Relaxed structures: I4/mmm CsAuCl3(001) on I4/mmm Ca4Sb2O(001)

2 cells of CsAuCl3(001) on 5 of Ca4Sb2O(001), with [1-10] along [2-10]; the film is strained by +1.0% and +1.0% in the plane and −0.1% along its normal. The learned potential PET-MAD placed the film on the substrate, for up to three pairs of terminations. DFT then relaxed up to 6 Å on each side of the interface, with the rest of the substrate held and the rest of the film rigid, and the same atoms of each slab alone.

The interface (20 Au, 60 Ca, 60 Cl, 20 Cs, 15 O and 30 Sb atoms), relaxed in r2SCAN+rVV10:
205
Lattice="4.679 9.358 0 -9.358 4.679 0 0 0 64" pbc="T T F"
Ca 0 0 6.78
Ca -4.679 4.679 6.78
Ca 0 4.679 6.78
Ca -4.679 9.357 6.78
Ca 0 9.357 6.78
Sb -2.343 2.341 7.016
Sb -7.022 7.02 7.016
Sb -2.343 7.02 7.016
Sb 2.336 7.02 7.016
Sb -2.343 11.699 7.016
O -4.679 4.677 9.249
O 0 4.677 9.249
O -4.679 9.356 9.249
O 0 9.356 9.249
O 4.679 9.356 9.249
Ca -4.678 2.338 9.306
Ca 0.001 2.338 9.306
Ca -7.02 4.676 9.305
Ca -2.341 4.676 9.305
Ca 2.338 4.676 9.305
Ca -4.678 7.017 9.306
Ca 0.001 7.017 9.306
Ca -2.341 9.355 9.305
Ca 2.338 9.355 9.305
Ca -4.678 11.696 9.306
Sb -2.34 2.34 11.573
Sb -7.018 7.019 11.573
Sb -2.339 7.019 11.573
Sb 2.34 7.019 11.573
Sb -2.34 11.697 11.573
Ca 0 0 11.995
Ca -4.679 4.679 11.995
Ca 0 4.679 11.995
Ca -4.679 9.358 11.995
Ca 0 9.358 11.995
Ca -2.34 2.34 14.749
Ca -7.018 7.019 14.749
Ca -2.339 7.019 14.749
Ca 2.34 7.019 14.749
Ca -2.34 11.697 14.749
Sb 0 0 15.171
Sb -4.679 4.679 15.171
Sb 0 4.679 15.171
Sb -4.679 9.358 15.171
Sb 0 9.358 15.171
Ca -4.679 2.339 17.435
O -2.34 2.34 17.435
Ca 0 2.34 17.435
Ca -7.018 4.679 17.435
Ca -2.34 4.679 17.435
Ca 2.339 4.679 17.435
O -7.018 7.019 17.435
Ca -4.679 7.019 17.435
O -2.339 7.019 17.435
Ca 0 7.018 17.435
O 2.34 7.019 17.435
Ca -2.34 9.358 17.435
Ca 2.339 9.358 17.435
Ca -4.679 11.697 17.435
O -2.34 11.697 17.435
Sb 0 0 19.699
Sb -4.679 4.679 19.699
Sb 0 4.679 19.699
Sb -4.679 9.358 19.699
Sb 0 9.358 19.699
Ca -2.34 2.34 20.121
Ca -7.018 7.019 20.121
Ca -2.339 7.019 20.121
Ca 2.34 7.019 20.121
Ca -2.34 11.697 20.121
Ca 0 0 22.875
Ca -4.679 4.679 22.875
Ca 0 4.679 22.875
Ca -4.679 9.358 22.875
Ca 0 9.358 22.875
Sb -2.34 2.34 23.298
Sb -7.018 7.019 23.298
Sb -2.339 7.019 23.298
Sb 2.34 7.019 23.298
Sb -2.34 11.697 23.298
O -9.351 4.69 25.492
Ca -7.029 4.674 25.537
Ca -4.679 7.018 25.532
O -0.007 9.347 25.492
Ca -2.329 9.363 25.536
Ca 0 2.324 25.585
O -4.678 4.657 25.605
Ca -2.329 4.66 25.552
O 0 4.679 25.624
Ca 2.329 4.698 25.551
Ca -0.001 7.034 25.584
O -4.68 9.379 25.605
Ca 2.339 9.358 25.636
Ca -4.686 11.74 25.557
Ca 0.007 11.655 25.557
Sb -2.396 6.986 27.783
Sb -6.963 7.051 27.784
Sb -2.34 11.697 27.818
Sb -2.341 2.312 27.901
Sb 2.341 7.044 27.898
Ca -4.682 4.612 28.018
Ca -4.675 9.422 28.014
Ca 0.001 4.681 28.181
Ca -9.191 4.725 28.369
Ca -0.166 9.312 28.369
Cl -8.317 5.612 30.903
Cl -1.021 8.393 30.901
Cs -4.673 7.005 31.274
Cs 2.347 9.343 31.411
Au -8.273 5.687 33.25
Au -1.067 8.316 33.248
Cl -2.369 5.681 33.331
Cl -6.972 8.321 33.339
Cl -1.353 2.523 33.402
Au -3.459 3.58 33.361
Cl -5.594 4.589 33.374
Cl 1.369 6.799 33.396
Cl -3.747 9.415 33.377
Au -5.883 10.422 33.363
Cl 0.135 10.839 33.429
Cl -4.799 12.522 33.428
Cl -8.19 5.795 35.559
Cl -1.15 8.207 35.557
Cs 0.009 4.663 36.013
Cs -2.331 11.68 36.012
Cs -4.668 7.001 36.071
Cs 2.351 9.342 36.093
Cl -3.5 3.494 36.388
Cl -5.839 10.512 36.388
Cl -0.937 2.191 38.7
Au -3.499 3.493 38.696
Cl -6.06 4.794 38.698
Au -8.177 5.832 38.695
Cl -2.194 6.054 38.694
Cl 0.958 7.133 38.698
Cl -7.141 7.95 38.689
Au -1.158 8.171 38.695
Cl -3.276 9.209 38.7
Cl -0.123 10.289 38.689
Au -5.839 10.511 38.696
Cl -4.533 13.072 38.694
Cl -3.498 3.493 41.004
Cl -5.838 10.512 41.004
Cs 0.012 4.662 41.389
Cs -4.67 7.002 41.387
Cs 2.348 9.342 41.387
Cs -2.328 11.681 41.389
Cl -8.179 5.833 41.774
Cl -1.16 8.172 41.774
Cl -1.381 2.454 44.084
Au -3.498 3.492 44.081
Cl -5.616 4.53 44.087
Cl -2.462 5.61 44.075
Au -8.178 5.832 44.082
Cl 1.403 6.87 44.087
Au -1.16 8.172 44.082
Cl -6.873 8.393 44.08
Cl -3.721 9.473 44.084
Au -5.837 10.511 44.081
Cl 0.146 10.733 44.08
Cl -4.802 12.629 44.075
Cl -8.177 5.833 46.39
Cl -1.159 8.172 46.39
Cs 0.009 4.663 46.773
Cs -4.667 7.002 46.775
Cs 2.351 9.341 46.775
Cs -2.331 11.681 46.773
Cl -3.5 3.494 47.16
Cl -5.839 10.512 47.16
Cl -0.937 2.191 49.472
Au -3.499 3.493 49.468
Cl -6.06 4.794 49.47
Au -8.177 5.832 49.467
Cl -2.194 6.054 49.466
Cl 0.958 7.133 49.47
Cl -7.141 7.95 49.461
Au -1.158 8.171 49.467
Cl -3.276 9.209 49.472
Cl -0.123 10.289 49.461
Au -5.839 10.511 49.468
Cl -4.533 13.072 49.466
Cl -3.498 3.493 51.776
Cl -5.838 10.512 51.776
Cs -4.675 7.002 52.107
Cs 2.344 9.342 52.107
Cs 0.008 4.661 52.18
Cs -2.332 11.68 52.18
Cl -8.187 5.834 52.645
Cl -1.168 8.174 52.645
Cl -1.394 2.447 54.825
Au -3.499 3.493 54.831
Cl -5.603 4.54 54.812
Cl -2.45 5.598 54.809
Cl 1.415 6.879 54.812
Cl -6.884 8.406 54.815
Cl -3.734 9.466 54.825
Au -5.838 10.511 54.831
Cl 0.135 10.746 54.815
Cl -4.79 12.616 54.809
Au -8.182 5.835 54.963
Au -1.164 8.174 54.963
Cs -4.667 7.001 57.032
Cs 2.352 9.341 57.032
Cl -8.177 5.832 57.275
Cl -1.159 8.172 57.275

The strained slab of I4/mmm CsAuCl3(001) alone (20 Au, 60 Cl and 20 Cs atoms), relaxed in r2SCAN+rVV10:
100
Lattice="4.679 9.358 0 -9.358 4.679 0 0 0 40.32" pbc="T T F"
Cl -8.175 5.818 6.966
Cl -1.156 8.158 6.966
Cs -4.662 6.986 7.211
Cs 2.357 9.326 7.211
Au -8.17 5.818 9.277
Au -1.152 8.157 9.277
Cl -1.392 2.429 9.425
Au -3.495 3.479 9.412
Cl -5.599 4.528 9.426
Cl -2.446 5.583 9.429
Cl 1.419 6.867 9.426
Cl -6.886 8.395 9.432
Cl -3.732 9.447 9.425
Au -5.835 10.497 9.412
Cl 0.132 10.734 9.432
Cl -4.786 12.602 9.429
Cl -8.17 5.813 11.595
Cl -1.152 8.152 11.595
Cs 0.017 4.643 12.063
Cs -4.662 6.986 12.133
Cs 2.357 9.325 12.133
Cs -2.323 11.662 12.063
Cl -3.497 3.48 12.467
Cl -5.836 10.499 12.467
Cl -0.934 2.177 14.78
Au -3.496 3.479 14.775
Cl -6.057 4.781 14.778
Au -8.174 5.819 14.774
Cl -2.191 6.041 14.774
Cl 0.961 7.12 14.778
Cl -7.138 7.936 14.768
Au -1.155 8.158 14.774
Cl -3.273 9.196 14.78
Cl -0.12 10.276 14.768
Au -5.836 10.498 14.775
Cl -4.53 13.059 14.774
Cl -3.495 3.48 17.083
Cl -5.835 10.498 17.083
Cs 0.015 4.649 17.468
Cs -4.667 6.989 17.466
Cs 2.352 9.329 17.466
Cs -2.325 11.667 17.468
Cl -8.176 5.82 17.853
Cl -1.157 8.159 17.853
Cl -1.378 2.441 20.164
Au -3.495 3.479 20.16
Cl -5.613 4.517 20.166
Cl -2.459 5.597 20.154
Au -8.175 5.819 20.161
Cl 1.406 6.856 20.166
Au -1.157 8.158 20.161
Cl -6.87 8.38 20.16
Cl -3.718 9.46 20.164
Au -5.834 10.498 20.16
Cl 0.149 10.72 20.16
Cl -4.799 12.615 20.154
Cl -8.174 5.819 22.469
Cl -1.156 8.159 22.469
Cs 0.012 4.649 22.852
Cs -4.664 6.988 22.854
Cs 2.354 9.328 22.854
Cs -2.327 11.668 22.852
Cl -3.497 3.48 23.239
Cl -5.836 10.499 23.239
Au -3.496 3.479 25.547
Cl -6.057 4.781 25.55
Au -8.174 5.819 25.546
Cl -2.191 6.041 25.546
Cl 0.961 7.12 25.55
Cl -7.138 7.936 25.54
Au -1.155 8.158 25.546
Cl -0.12 10.276 25.54
Au -5.836 10.498 25.547
Cl -4.53 13.059 25.546
Cl -0.934 2.177 25.552
Cl -3.273 9.196 25.552
Cl -3.495 3.48 27.855
Cl -5.835 10.498 27.855
Cs -4.672 6.989 28.187
Cs 2.347 9.329 28.187
Cs 0.011 4.648 28.26
Cs -2.329 11.666 28.26
Cl -8.184 5.821 28.725
Cl -1.165 8.161 28.725
Cl -1.391 2.434 30.904
Au -3.495 3.479 30.911
Cl -5.6 4.526 30.892
Cl -2.447 5.584 30.889
Cl 1.418 6.866 30.892
Cl -6.88 8.393 30.895
Cl -3.731 9.453 30.904
Au -5.835 10.498 30.911
Cl 0.138 10.732 30.895
Cl -4.787 12.603 30.889
Au -8.179 5.821 31.042
Au -1.161 8.161 31.042
Cs -4.664 6.988 33.112
Cs 2.355 9.327 33.112
Cl -8.174 5.819 33.354
Cl -1.155 8.158 33.354
